Relaxed structures from a DFT study of the gas-phase reaction HfCl4 + SiH(OSiH3)3 → HfHCl3 + SiCl(OSiH3)3; second reactant: a molecular model of a hydride, surface modeled: silica

They can include metastable forms and fragments. Learned potentials proposed many of the starting structures.

The reactants' complex (4 Cl, 10 H, 1 Hf, 3 O and 4 Si atoms, singlet), relaxed in ωB97X-D3(BJ):
22
pbc="F F F"
Hf 2.255 1.46 -0.495
Cl 3.181 1.047 1.618
Cl 0.563 3.106 -0.565
Cl 2.445 -0.3 -2.056
Cl 3.969 2.786 -1.356
Si 0.444 -0.552 1.818
H 1.557 -1.507 1.957
H 0.453 0.508 2.841
H -0.853 -1.269 1.834
O 0.516 0.163 0.276
Si -0.744 -0.042 -0.839
H -0.372 0.689 -2.05
O -0.903 -1.618 -1.113
Si -0.02 -2.992 -1.346
H 0.514 -3.026 -2.726
H -0.926 -4.142 -1.117
H 1.091 -3.022 -0.362
O -2.088 0.537 -0.175
Si -2.645 1.782 0.755
H -3.952 1.364 1.312
H -2.804 3.001 -0.068
H -1.682 2.026 1.858
